Relaxed point defects in TeSe2 (C2)

Each is one defect in a periodic cell, named by the atoms that it adds and removes. Nearby atoms may have rearranged, and its site needn't be the most stable one. Unless it was free, the lattice is the bulk crystal's, which may come from another functional.

One Te vacancy (Se32Te15, charge -2), loosely relaxed in r2SCAN+rVV10:
47
Lattice="-7.5994 -8.5141 -0.1126 7.5994 -8.5141 0.1126 -7.5507 0 10.5779" pbc="T T T"
Te -3.798 -9.578 -0.041
Te 0.011 -7.216 0.042
Te -3.745 -5.275 -0.033
Se -6.788 -9.029 1.58
Se 0.99 -13.353 1.74
Se -2.963 -11.276 1.781
Se 0.871 -9.003 1.815
Se -2.888 -6.983 1.779
Se 0.857 -4.712 1.763
Se -2.886 -2.654 1.761
Se 4.66 -7.021 1.859
Se -8.391 -9.065 3.316
Se -0.757 -13.335 3.438
Se -4.686 -6.989 3.429
Se -4.735 -11.273 3.455
Se -0.865 -9.039 3.504
Se -0.852 -4.693 3.45
Se -4.645 -2.659 3.463
Se 2.98 -6.966 3.559
Te -7.624 -11.59 5.205
Te -7.551 -7.431 5.222
Te -3.742 -13.816 5.295
Te 0.035 -11.705 5.326
Te -3.8 -9.7 5.298
Te -3.782 -5.402 5.294
Te -3.703 -1.083 5.311
Te -0.007 -7.446 5.419
Se -10.468 -6.987 7.01
Se -6.734 -13.325 7.059
Se -2.879 -11.371 7.106
Se -6.722 -9.086 7.102
Se -2.891 -7.051 7.133
Se -6.733 -4.852 7.073
Se -2.83 -2.757 7.127
Se 0.799 -9.057 7.287
Se -12.188 -6.895 8.702
Se -8.373 -13.376 8.79
Se -4.6 -11.253 8.787
Se -8.438 -8.94 8.784
Se -4.679 -6.946 8.795
Se -8.406 -4.659 8.767
Se -4.63 -2.654 8.796
Se -0.975 -9.042 8.963
Te -7.595 -2.6 10.536
Te -7.508 -11.682 10.569
Te -3.754 -9.527 10.631
Te -3.802 -5.321 10.627

One Te vacancy (Se32Te15, charge -4), relaxed in r2SCAN+rVV10:
47
Lattice="-7.5994 -8.5141 -0.1126 7.5994 -8.5141 0.1126 -7.5507 0 10.5779" pbc="T T T"
Te 0.066 -11.642 0.022
Te -3.82 -9.574 -0.018
Te -3.718 -5.187 -0.038
Te 4.001 -9.277 0.122
Te 0.065 -7.282 0.071
Se 5.146 -7.025 1.459
Se -6.665 -9.018 1.611
Se 1.083 -8.972 1.693
Se 1.007 -13.322 1.75
Se -3.059 -11.274 1.83
Se -2.844 -6.967 1.75
Se 0.984 -4.825 1.757
Se -2.787 -2.552 1.764
Se -8.334 -8.995 3.302
Se -0.807 -13.375 3.429
Se -4.66 -6.91 3.41
Se -0.819 -4.76 3.408
Se -4.601 -2.575 3.435
Se -4.904 -11.414 3.46
Se -1.083 -9.134 3.697
Se 2.68 -7.234 3.843
Te -7.661 -11.646 5.185
Te -7.531 -7.4 5.242
Te -3.855 -14.012 5.261
Te -0.046 -11.666 5.284
Te -4.045 -9.76 5.287
Te -3.733 -5.348 5.28
Te -3.775 -0.931 5.271
Te -0.212 -7.574 5.43
Se -10.474 -7.002 7.05
Se -6.756 -13.304 7.07
Se -2.967 -11.271 7.086
Se -6.72 -9.13 7.098
Se -2.885 -7.071 7.056
Se -6.745 -4.807 7.06
Se -2.835 -2.773 7.108
Se 0.815 -9.119 7.233
Se -8.414 -4.59 8.744
Se -8.381 -13.362 8.828
Se -8.45 -8.976 8.798
Se -4.691 -6.953 8.814
Se -12.192 -6.847 8.758
Se -4.62 -2.607 8.759
Se -4.58 -11.192 8.887
Se -0.975 -9.088 9.047
Te -7.563 -2.564 10.495
Te -3.744 -5.366 10.631

One Te vacancy (Se32Te15, charge -1, atomic moments summing to 0.7 μB), loosely relaxed in r2SCAN+rVV10:
47
Lattice="-7.5994 -8.5141 -0.1126 7.5994 -8.5141 0.1126 -7.5507 0 10.5779" pbc="T T T"
Te -3.784 -9.575 -0.056
Te -3.76 -5.278 -0.045
Te 3.783 -9.53 0.056
Te -0.001 -7.269 0.057
Te 3.769 -5.319 0.065
Se -6.843 -9.005 1.559
Se 0.995 -13.348 1.729
Se -2.871 -2.668 1.744
Se -2.968 -11.245 1.782
Se 0.845 -9.028 1.841
Se -2.895 -6.956 1.776
Se 0.859 -4.76 1.784
Se 4.647 -7.021 1.88
Se -8.341 -9.108 3.332
Se -0.768 -13.337 3.422
Se -4.764 -11.206 3.428
Se -4.701 -6.938 3.424
Se -0.895 -9.035 3.533
Se -0.855 -4.719 3.472
Se -4.609 -2.673 3.464
Se 2.948 -6.977 3.574
Te -7.599 -11.621 5.217
Te -7.555 -7.376 5.238
Te -3.779 -13.823 5.281
Te 0.035 -11.713 5.286
Te -3.845 -9.609 5.275
Te -3.768 -5.394 5.307
Te -3.687 -1.09 5.306
Te 0 -7.456 5.438
Se -10.497 -6.96 7.01
Se -6.715 -4.854 7.042
Se -6.708 -13.333 7.079
Se -2.915 -11.262 7.077
Se -6.738 -9.05 7.09
Se -2.78 -2.751 7.122
Se -2.909 -7.051 7.156
Se 0.84 -9.094 7.28
Se -12.224 -6.898 8.695
Se -8.416 -4.671 8.722
Se -8.361 -13.411 8.79
Se -4.628 -11.197 8.779
Se -8.459 -8.947 8.777
Se -4.696 -6.93 8.817
Se -4.581 -2.683 8.79
Se -0.806 -9.017 9.053
Te -7.586 -2.794 10.502
Te -7.526 -11.694 10.569

One Se vacancy (Se31Te16, charge +2), loosely relaxed in r2SCAN+rVV10:
47
Lattice="-7.5994 -8.5141 -0.1126 7.5994 -8.5141 0.1126 -7.5507 0 10.5779" pbc="T T T"
Te -0.01 -16.036 0.024
Te -3.816 -5.28 0.001
Te 0.096 -7.219 0.136
Se -6.737 -9.16 1.723
Se -2.901 -2.674 1.746
Se -2.862 -11.19 1.754
Se 0.998 -8.95 1.841
Se -2.886 -6.965 1.769
Se 0.831 -4.876 1.804
Se 4.678 -6.979 1.862
Se -4.616 -11.192 3.427
Se -8.507 -9.11 3.411
Se -4.687 -6.88 3.409
Se -4.671 -2.674 3.394
Se -0.782 -9.002 3.525
Se 2.948 -6.9 3.54
Se -0.948 -4.823 3.511
Se -1.443 -13.5 3.987
Te -7.589 -11.676 5.159
Te -3.756 -13.76 5.333
Te -3.808 -9.486 5.257
Te -7.631 -7.527 5.291
Te -3.779 -5.302 5.276
Te -3.822 -1.075 5.264
Te -0.155 -11.839 5.417
Te 0.103 -7.452 5.388
Se -6.62 -13.28 6.982
Se -6.49 -9.153 7.017
Se -2.907 -11.172 7.107
Se -10.501 -7.006 7.064
Se -2.868 -6.949 7.096
Se -6.756 -4.897 7.101
Se -2.9 -2.708 7.092
Se 1.029 -9.133 7.154
Se -8.327 -13.119 8.708
Se -12.271 -6.83 8.708
Se -4.657 -11.168 8.796
Se -8.265 -9.15 8.789
Se -0.795 -9.078 8.838
Se -4.626 -6.874 8.785
Se -8.525 -4.801 8.777
Se -4.634 -2.678 8.801
Te -7.569 -11.252 10.244
Te -11.343 -9.561 10.518
Te -3.728 -9.52 10.61
Te -3.715 -5.265 10.611
Te -7.598 -3.156 10.568

One Se vacancy (Se31Te16, charge -2), relaxed in r2SCAN+rVV10:
47
Lattice="-7.5994 -8.5141 -0.1126 7.5994 -8.5141 0.1126 -7.5507 0 10.5779" pbc="T T T"
Te -0.047 -15.9 0.036
Te -3.618 -9.627 -0.012
Te -3.83 -5.254 -0.003
Te 0.002 -3.154 0.015
Te 0.09 -11.841 0.123
Te 3.67 -9.617 0.091
Se -2.384 -11.333 1.525
Se -6.761 -9.103 1.735
Se 0.874 -9.114 1.833
Se -2.881 -6.913 1.774
Se 0.902 -4.795 1.833
Se -2.995 -2.698 1.806
Se 4.676 -6.943 1.888
Se -4.491 -11.259 3.413
Se -8.53 -8.962 3.396
Se -4.683 -6.857 3.416
Se -0.644 -13.475 3.474
Se -0.89 -9.057 3.52
Se -0.853 -4.73 3.519
Se -4.759 -2.652 3.539
Se 2.887 -6.882 3.576
Te -7.588 -11.592 5.244
Te -7.646 -7.247 5.16
Te -3.908 -13.679 5.266
Te -0.001 -11.834 5.275
Te -3.796 -9.665 5.267
Te 0.018 -7.415 5.343
Te -3.782 -5.3 5.284
Te -3.809 -0.988 5.326
Se -6.656 -13.29 7.017
Se -6.743 -9.044 7.006
Se -10.625 -6.883 7.019
Se -3.036 -11.256 7.149
Se -2.858 -6.941 7.091
Se -6.66 -4.861 7.079
Se -2.844 -2.656 7.112
Se 0.945 -9.025 7.167
Se -8.468 -8.914 8.685
Se -8.394 -13.326 8.765
Se -4.649 -6.954 8.781
Se -12.31 -6.881 8.755
Se -8.42 -4.787 8.757
Se -4.579 -2.614 8.821
Se -4.957 -11.214 8.949
Se -0.833 -8.981 8.88
Te -7.556 -7.422 10.574
Te -3.744 -5.341 10.611

One Se vacancy (Se31Te16, charge -4), relaxed in r2SCAN+rVV10:
47
Lattice="-7.5994 -8.5141 -0.1126 7.5994 -8.5141 0.1126 -7.5507 0 10.5779" pbc="T T T"
Te -0.207 -15.919 0.014
Te -4.018 -5.391 -0.005
Te -0.081 -11.837 0.101
Te 3.45 -9.66 0.128
Se -2.466 -11.259 1.46
Se -6.714 -9.059 1.704
Se 0.923 -9.143 1.775
Se -2.901 -6.932 1.757
Se 4.782 -6.938 1.761
Se 0.994 -4.736 1.761
Se -3.03 -2.637 1.809
Se -4.575 -11.236 3.451
Se -0.966 -9.117 3.524
Se -8.435 -8.878 3.462
Se -4.694 -6.868 3.481
Se -0.804 -4.701 3.472
Se -0.78 -13.45 3.648
Se -4.76 -2.634 3.615
Se 2.806 -6.935 3.677
Te -7.521 -11.672 5.241
Te -7.414 -7.183 5.176
Te -3.887 -13.841 5.346
Te 0.09 -11.732 5.317
Te -3.784 -9.688 5.279
Te -0.012 -7.508 5.339
Te -3.683 -5.298 5.282
Te -3.659 -0.832 5.334
Se -10.382 -6.977 6.838
Se -6.543 -13.37 6.949
Se -6.535 -9.026 6.957
Se 1.03 -9.045 7.001
Se -2.654 -6.965 6.985
Se -2.907 -11.202 7.1
Se -6.59 -4.799 7.087
Se -2.747 -2.587 7.06
Se -8.376 -8.854 8.645
Se -8.528 -13.379 8.798
Se -4.595 -6.922 8.772
Se -8.423 -4.747 8.761
Se -4.57 -2.549 8.752
Se -12.68 -7.077 9
Se -5.156 -11.306 9.102
Se -1.22 -9.047 9.149
Te -11.245 -9.513 10.488
Te -7.504 -7.42 10.55
Te -3.719 -5.342 10.569
Te -7.575 -3.068 10.567

One Se vacancy (Se31Te16, charge +1, atomic moments summing to 0.6 μB), relaxed in r2SCAN+rVV10:
47
Lattice="-7.5994 -8.5141 -0.1126 7.5994 -8.5141 0.1126 -7.5507 0 10.5779" pbc="T T T"
Te -3.805 -9.564 -0.039
Te -3.855 -5.27 0.008
Te -0.032 -15.995 0.055
Te 3.818 -9.538 0.057
Te 0.066 -7.258 0.142
Te 3.829 -5.304 0.065
Se -6.74 -9.126 1.743
Se -2.862 -11.224 1.764
Se -2.937 -6.944 1.796
Se 0.837 -4.876 1.804
Se -2.9 -2.694 1.766
Se 0.937 -8.982 1.857
Se 4.661 -6.971 1.904
Se -4.625 -11.21 3.428
Se -8.513 -9.052 3.412
Se -4.726 -6.847 3.435
Se -4.679 -2.676 3.414
Se -0.846 -9.043 3.525
Se -0.903 -4.781 3.518
Se -0.852 -13.559 3.646
Se 2.893 -6.9 3.595
Te -7.549 -11.64 5.194
Te -7.675 -7.362 5.214
Te -3.796 -13.808 5.31
Te 0.001 -11.864 5.32
Te -3.82 -9.523 5.263
Te -3.785 -5.299 5.303
Te -3.842 -1.049 5.272
Te 0.041 -7.454 5.377
Se -6.577 -13.298 6.974
Se -2.882 -11.186 7.08
Se -6.608 -9.124 7.057
Se -10.551 -6.981 7.06
Se -2.869 -6.966 7.104
Se -6.742 -4.914 7.102
Se -2.913 -2.689 7.096
Se 0.977 -9.084 7.171
Se -8.336 -13.131 8.688
Se -12.303 -6.875 8.744
Se -4.62 -11.171 8.788
Se -8.299 -9.173 8.794
Se -4.622 -6.915 8.805
Se -8.522 -4.793 8.768
Se -4.641 -2.665 8.799
Se -0.824 -9.034 8.871
Te -7.581 -11.305 10.273
Te -7.594 -3.158 10.563

One Se vacancy (Se31Te16, charge -1, atomic moments summing to 0.6 μB), loosely relaxed in r2SCAN+rVV10:
47
Lattice="-7.5994 -8.5141 -0.1126 7.5994 -8.5141 0.1126 -7.5507 0 10.5779" pbc="T T T"
Te -0.04 -15.97 0.019
Te -3.731 -9.596 0.005
Te 0.001 -7.372 0
Te -3.851 -5.267 0.019
Te 0.04 -11.727 0.079
Te 3.71 -9.582 0.081
Te 3.816 -5.324 0.073
Se -2.721 -11.273 1.747
Se -6.75 -9.129 1.714
Se 0.854 -9.066 1.822
Se -2.835 -6.922 1.767
Se 0.899 -4.818 1.829
Se -2.957 -2.691 1.783
Se 4.682 -6.973 1.904
Se -0.664 -13.491 3.413
Se -4.599 -11.185 3.44
Se -8.509 -9.013 3.39
Se -4.649 -6.86 3.403
Se -0.888 -9.03 3.517
Se -0.847 -4.733 3.521
Se -4.719 -2.655 3.497
Se 2.9 -6.904 3.595
Te -7.668 -7.23 5.109
Te -3.862 -13.768 5.305
Te -0.009 -11.845 5.25
Te -7.553 -11.608 5.255
Te -3.81 -9.577 5.302
Te -3.753 -5.311 5.279
Te -3.771 -1.022 5.307
Te 0.03 -7.412 5.35
Se -6.641 -13.308 7.041
Se -6.785 -9.019 7.034
Se -10.528 -6.934 7.006
Se -6.682 -4.873 7.039
Se 0.966 -9.048 7.142
Se -2.846 -6.95 7.109
Se -2.828 -2.682 7.117
Se -3.043 -11.222 7.17
Se -8.46 -8.994 8.724
Se -12.236 -6.907 8.745
Se -8.45 -4.799 8.729
Se -8.388 -13.246 8.774
Se -0.817 -9.023 8.849
Se -4.629 -6.911 8.796
Se -4.58 -2.636 8.816
Se -4.875 -11.189 8.877
Te -7.539 -3.187 10.564

One interstitial Te atom (Se32Te17, charge +2), loosely relaxed in r2SCAN+rVV10:
49
Lattice="-7.5994 -8.5141 -0.1126 7.5994 -8.5141 0.1126 -7.5507 0 10.5779" pbc="T T T"
Te -3.824 -9.565 -0.051
Te -0.174 -11.325 0.028
Te 0.072 -3.264 0.038
Te -0.037 -7.31 0.072
Te 3.595 -5.307 0.086
Te -6.589 -7.124 0.341
Se -2.743 -6.897 1.713
Se -2.859 -2.688 1.694
Se -3.075 -11.245 1.819
Se 0.662 -13.16 1.891
Se -6.484 -9.263 1.884
Se 0.752 -9.035 1.925
Se 4.512 -7.014 1.874
Se 0.832 -4.938 1.919
Se -8.369 -9.056 3.362
Se -4.567 -6.87 3.402
Se -4.583 -2.703 3.406
Se -4.882 -11.294 3.467
Se -1.074 -13.274 3.562
Se -1.011 -8.983 3.584
Se 2.841 -6.957 3.586
Se -1 -4.794 3.562
Te -7.675 -11.651 5.233
Te -7.499 -7.432 5.215
Te -3.826 -5.227 5.248
Te -3.73 -0.983 5.202
Te -3.89 -13.823 5.3
Te 0.008 -11.716 5.35
Te -3.986 -9.611 5.32
Te -0.051 -7.445 5.437
Se -10.336 -6.954 6.882
Se -6.654 -9.096 7.048
Se 1.106 -9.148 7.042
Se -6.593 -4.831 6.994
Se -6.856 -13.259 7.139
Se -3.232 -11.335 7.14
Se -3.199 -7.026 7.116
Se -2.848 -2.606 7.06
Se -0.674 -9.689 8.604
Se -12.033 -6.836 8.595
Se -8.364 -4.84 8.733
Se -8.596 -12.928 8.767
Se -8.432 -8.99 8.782
Se -4.953 -6.898 8.839
Se -4.627 -2.635 8.754
Se -4.919 -11.226 8.853
Te -1.164 -7.385 9.516
Te -11.151 -5.217 10.479
Te -3.892 -9.598 10.611

One interstitial Te atom (Se32Te17, charge +4), loosely relaxed in r2SCAN+rVV10:
49
Lattice="-7.5994 -8.5141 -0.1126 7.5994 -8.5141 0.1126 -7.5507 0 10.5779" pbc="T T T"
Te -0.068 -15.854 0.018
Te -0.107 -11.582 0.038
Te 0.01 -7.502 0.018
Te -3.862 -5.372 0.041
Te 3.566 -9.687 0.097
Te 3.783 -5.238 0.073
Te 0.166 -2.904 0.054
Se -6.633 -9.095 1.636
Se -2.867 -11.195 1.728
Se -2.777 -7.052 1.739
Se -2.784 -2.684 1.662
Se 0.896 -13.319 1.828
Se 0.949 -4.665 1.775
Se 0.845 -9.179 1.869
Se 4.609 -6.93 1.895
Se -4.652 -11.14 3.436
Se -8.406 -9.012 3.354
Se -4.502 -7.101 3.442
Se 2.727 -7.033 3.41
Se -0.851 -4.708 3.435
Se -4.489 -2.707 3.412
Se -0.747 -13.135 3.515
Se -0.933 -9.138 3.571
Te -4.376 -13.843 5.148
Te -7.618 -11.626 5.194
Te -3.76 -9.5 5.218
Te -7.382 -7.508 5.194
Te 0.462 -11.619 5.303
Te -0.068 -7.398 5.322
Te -3.638 -5.304 5.277
Te -3.69 -1.101 5.253
Te -1.76 -13.22 6.741
Se -5.937 -4.894 6.785
Se -6.585 -9.135 7.045
Se -11.017 -6.912 7.039
Se -6.868 -13.339 7.067
Se -2.751 -2.73 7.058
Se 0.873 -8.991 7.185
Se -2.842 -6.966 7.159
Se -3.179 -11.163 7.344
Se -8.419 -9.034 8.704
Se -4.548 -2.667 8.737
Se -8.576 -13.277 8.777
Se -0.863 -8.958 8.847
Se -4.637 -6.866 8.814
Se -7.838 -4.88 8.756
Se -5.085 -15.388 9.035
Se -5.284 -11.366 9.215
Te -11.291 -9.559 10.472

One interstitial Te atom (Se32Te17, charge -2), loosely relaxed in r2SCAN+rVV10:
49
Lattice="-7.5994 -8.5141 -0.1126 7.5994 -8.5141 0.1126 -7.5507 0 10.5779" pbc="T T T"
Te -3.874 -9.436 -0.056
Te -0.257 -11.806 0.049
Te 3.795 -5.194 0.219
Te 0.159 -7.64 0.264
Te 4.026 -9.486 0.352
Se 1.131 -13.486 1.452
Se -6.579 -8.945 1.649
Se -2.738 -6.866 1.697
Se -2.641 -2.905 1.723
Se -2.606 -15.298 1.77
Se -3.173 -11.118 1.928
Se 0.97 -4.719 1.911
Se 0.631 -9.447 2.066
Se -8.342 -9.002 3.371
Se 3.198 -7.495 3.353
Se -4.55 -6.772 3.401
Se -4.378 -2.911 3.416
Se -0.501 -13.261 3.48
Se -4.919 -10.684 3.516
Se -0.901 -4.742 3.591
Se -1.192 -9.187 3.67
Te -4.831 -13.809 4.472
Te -7.475 -7.378 5.215
Te -3.69 -5.106 5.246
Te -7.688 -11.702 5.379
Te 0.451 -11.658 5.362
Te -3.923 -9.202 5.433
Te -0.137 -7.517 5.378
Te -2.382 -12.98 5.477
Te -3.597 -0.997 5.486
Se -10.498 -7.455 6.895
Se -6.295 -4.844 7.041
Se -6.83 -13.458 7.129
Se -6.693 -8.993 7.15
Se 0.882 -9.084 7.192
Se -2.93 -6.938 7.229
Se -3.474 -11.118 7.25
Se -2.859 -2.791 7.261
Se -12.09 -7.078 8.605
Se -8.156 -4.906 8.667
Se -8.622 -13.405 8.786
Se -0.853 -9.139 8.881
Se -8.443 -8.944 8.893
Se -4.62 -6.843 8.943
Se -4.722 -2.643 8.884
Se -4.911 -10.712 9.217
Te -11.013 -5.323 10.331
Te -7.49 -15.826 10.514
Te -7.476 -3.23 10.525

One interstitial Te atom (Se32Te17, charge +1, atomic moments summing to 0.6 μB), relaxed in r2SCAN+rVV10:
49
Lattice="-7.5994 -8.5141 -0.1126 7.5994 -8.5141 0.1126 -7.5507 0 10.5779" pbc="T T T"
Te -3.8 -9.597 -0.037
Te -0.059 -7.29 0.031
Te -0.165 -11.295 0.108
Te 3.602 -5.317 0.086
Te -6.682 -7.195 0.407
Se -2.762 -6.892 1.718
Se -2.891 -2.673 1.702
Se -3.02 -11.267 1.829
Se -6.508 -9.339 1.826
Se 0.749 -12.909 1.943
Se 0.767 -9.021 1.899
Se 4.542 -7.011 1.855
Se 0.806 -4.906 1.91
Se -8.375 -9.081 3.358
Se -4.599 -6.87 3.377
Se -1.02 -13.224 3.542
Se -4.832 -11.328 3.487
Se -4.566 -2.621 3.457
Se -0.969 -8.965 3.583
Se 2.865 -6.98 3.567
Se -1.009 -4.772 3.565
Te -7.502 -7.416 5.168
Te -3.848 -5.234 5.239
Te -3.637 -0.942 5.244
Te -3.902 -13.836 5.295
Te -7.671 -11.653 5.262
Te -3.967 -9.667 5.335
Te -0.032 -11.689 5.389
Te 0.006 -7.435 5.433
Se -10.359 -6.939 6.9
Se -6.69 -9.058 7.027
Se 1.189 -9.147 7
Se -6.62 -4.835 6.996
Se -3.194 -6.997 7.102
Se -2.797 -2.625 7.074
Se -6.882 -13.272 7.18
Se -3.301 -11.393 7.175
Se -0.671 -9.764 8.438
Se -12.05 -6.891 8.639
Se -8.468 -8.927 8.739
Se -8.395 -4.867 8.723
Se -8.593 -12.971 8.846
Se -4.946 -6.889 8.829
Se -4.599 -2.639 8.755
Se -5.005 -11.235 8.876
Te -1.129 -7.496 9.458
Te -11.207 -5.232 10.488
Te -3.92 -9.607 10.601
Te -7.502 -3.248 10.576

One interstitial Te atom (Se32Te17, charge +3, atomic moments summing to 0.6 μB), loosely relaxed in r2SCAN+rVV10:
49
Lattice="-7.5994 -8.5141 -0.1126 7.5994 -8.5141 0.1126 -7.5507 0 10.5779" pbc="T T T"
Te -0.102 -11.602 0.039
Te 0.003 -15.898 0.059
Te 3.559 -9.722 0.125
Te 3.791 -5.265 0.102
Te 0.237 -2.985 0.052
Se -2.809 -2.786 1.635
Se -6.593 -9.077 1.694
Se -2.737 -6.981 1.691
Se 0.885 -13.342 1.809
Se -2.853 -11.215 1.768
Se 1.005 -4.731 1.804
Se 0.819 -9.141 1.86
Se 4.611 -6.991 1.906
Se -8.39 -9.044 3.38
Se 2.717 -7.138 3.388
Se -4.504 -6.946 3.376
Se -4.553 -2.834 3.362
Se -0.702 -13.144 3.543
Se -4.607 -11.14 3.477
Se -0.82 -4.715 3.465
Se -0.983 -9.096 3.556
Te -3.823 -9.317 5.121
Te -7.569 -11.638 5.221
Te -7.447 -7.449 5.192
Te -3.771 -1.161 5.222
Te -4.384 -14.117 5.317
Te 0.515 -11.593 5.301
Te -0.094 -7.414 5.339
Te -3.625 -5.252 5.269
Te -2.065 -12.928 6.751
Se -6.046 -4.832 6.861
Se -6.596 -9.062 7.028
Se -10.899 -7.295 6.959
Se -6.881 -13.378 7.109
Se -2.855 -6.946 7.141
Se -2.77 -2.707 7.064
Se 0.861 -9.019 7.196
Se -3.168 -10.764 7.341
Se -8.415 -9.01 8.701
Se -7.889 -4.777 8.713
Se -8.601 -13.279 8.795
Se -12.478 -7.029 8.798
Se -4.639 -6.859 8.83
Se -4.547 -2.664 8.775
Se -0.832 -8.979 8.896
Se -5.298 -11.321 9.169
Te -11.271 -9.558 10.512
Te -11.346 -5.374 10.49
Te -7.543 -7.451 10.575

One interstitial Te atom (Se32Te17, charge -1, atomic moments summing to 0.6 μB), loosely relaxed in r2SCAN+rVV10:
49
Lattice="-7.5994 -8.5141 -0.1126 7.5994 -8.5141 0.1126 -7.5507 0 10.5779" pbc="T T T"
Te 0.109 -15.838 0.005
Te -3.784 -9.429 -0.046
Te 0.045 -3.194 0.048
Te -0.161 -11.667 0.068
Te 0.031 -7.596 0.057
Te 3.889 -5.383 0.202
Se -6.532 -8.98 1.681
Se -2.881 -2.8 1.733
Se -2.932 -11.081 1.834
Se 5.004 -7.12 1.769
Se -2.902 -6.889 1.763
Se 0.821 -13.338 1.861
Se 0.741 -9.321 1.904
Se 0.784 -4.841 1.926
Se 3.142 -7.473 3.333
Se -8.314 -8.998 3.414
Se -4.658 -6.724 3.434
Se -4.652 -10.675 3.511
Se -4.659 -2.787 3.486
Se -1.001 -9.1 3.59
Se -1.086 -4.762 3.603
Se -0.78 -13.277 3.677
Te -4.621 -13.624 4.127
Te -7.709 -11.688 5.284
Te -3.693 -9.059 5.325
Te -7.435 -7.48 5.319
Te 0.029 -7.45 5.345
Te -3.753 -5.107 5.324
Te -3.735 -1.083 5.344
Te 0.324 -11.627 5.396
Te -2.891 -13.465 6.372
Se -2.594 -10.647 6.94
Se -6.396 -9.153 7.046
Se -6.815 -13.381 7.069
Se -6.377 -4.78 7.06
Se 1.011 -9.056 7.173
Se -10.511 -7.402 7.158
Se -2.816 -6.849 7.167
Se -2.906 -2.734 7.226
Se -12.307 -7.019 8.734
Se -8.275 -4.765 8.716
Se -8.531 -13.337 8.774
Se -8.254 -9.194 8.777
Se -4.755 -11.336 8.927
Se -0.737 -9.017 8.893
Se -4.568 -6.865 8.857
Se -4.695 -2.635 8.916
Te -11.356 -5.224 10.456
Te -3.81 -9.717 10.621

One interstitial Se atom (Se33Te16, charge +2), relaxed in r2SCAN+rVV10:
49
Lattice="-7.5994 -8.5141 -0.1126 7.5994 -8.5141 0.1126 -7.5507 0 10.5779" pbc="T T T"
Te -0.004 -11.63 0.049
Te -3.847 -9.525 -0.02
Te -0.027 -7.371 0.032
Te 3.792 -9.511 0.136
Te 3.793 -5.259 0.097
Se -6.655 -9.039 1.663
Se -2.763 -6.936 1.748
Se -2.703 -2.665 1.673
Se 1.021 -13.367 1.777
Se 0.91 -9.058 1.817
Se 0.921 -4.8 1.803
Se -3.092 -11.165 1.883
Se 4.755 -6.909 1.867
Se -4.981 -11.184 3.416
Se -8.467 -9.035 3.367
Se -4.425 -2.666 3.38
Se -0.606 -13.172 3.506
Se 2.942 -6.997 3.509
Se -4.539 -6.94 3.469
Se -0.856 -4.747 3.496
Se -0.771 -8.863 3.568
Te -3.869 -13.876 5.23
Te -7.653 -11.62 5.237
Te -7.616 -7.433 5.221
Te 0.636 -11.735 5.343
Te -4.332 -9.497 5.306
Te -3.657 -5.302 5.35
Te -3.659 -1.016 5.271
Te 0.213 -7.26 5.412
Se -1.798 -10.463 5.571
Se -10.473 -6.919 6.962
Se -6.718 -13.284 7.08
Se -3.504 -11.432 7.092
Se -6.882 -9.061 7.138
Se 1.153 -8.986 7.127
Se -6.453 -4.933 7.144
Se -2.83 -2.673 7.125
Se -2.922 -7.002 7.177
Se -12.202 -6.91 8.683
Se -8.322 -4.731 8.685
Se -8.462 -13.229 8.769
Se -8.613 -8.989 8.832
Se -0.676 -9.047 8.752
Se -4.637 -2.618 8.814
Se -4.692 -6.89 8.853
Se -5.037 -11.082 9.124
Te -7.523 -15.942 10.523
Te -11.256 -5.304 10.508
Te -7.456 -3.112 10.541

One interstitial Se atom (Se33Te16, charge +4), loosely relaxed in r2SCAN+rVV10:
49
Lattice="-7.5994 -8.5141 -0.1126 7.5994 -8.5141 0.1126 -7.5507 0 10.5779" pbc="T T T"
Te -0.082 -11.597 0.045
Te -0.028 -7.512 0.001
Te 3.59 -9.678 0.111
Te -3.858 -5.372 0.069
Te 0.111 -2.853 0.106
Se -6.706 -9.115 1.617
Se -2.87 -11.201 1.707
Se -2.853 -2.683 1.729
Se -2.803 -7.071 1.771
Se 0.905 -4.655 1.77
Se 0.871 -13.34 1.863
Se 0.876 -9.143 1.854
Se 4.665 -6.925 1.863
Se -4.639 -11.146 3.425
Se -8.474 -9.036 3.359
Se 2.815 -6.97 3.439
Se -0.861 -4.735 3.448
Se -0.812 -13.194 3.525
Se -4.533 -7.147 3.456
Se -4.59 -2.618 3.457
Se -0.894 -9.155 3.551
Te -4.238 -13.769 5.124
Te -7.608 -11.658 5.201
Te -3.723 -9.517 5.201
Te -7.437 -7.529 5.182
Te 0.372 -11.675 5.299
Te -0.016 -7.413 5.307
Te -3.699 -5.279 5.279
Te -3.694 -1.052 5.287
Se -5.963 -4.913 6.732
Se -6.79 -13.352 7.05
Se -1.729 -13.133 6.956
Se -6.604 -9.143 7.029
Se -2.851 -6.95 7.141
Se -10.865 -6.796 7.06
Se -2.792 -2.737 7.061
Se 0.894 -9.015 7.16
Se -3.189 -11.234 7.313
Se -8.412 -9.078 8.695
Se -7.917 -4.885 8.728
Se -4.58 -2.669 8.731
Se -8.511 -13.286 8.754
Se -0.868 -8.946 8.811
Se -4.634 -6.887 8.799
Se -4.964 -15.377 8.976
Se -5.238 -11.378 9.237
Te -7.618 -15.837 10.531
Te -11.305 -9.566 10.453
Te -3.755 -5.254 10.626
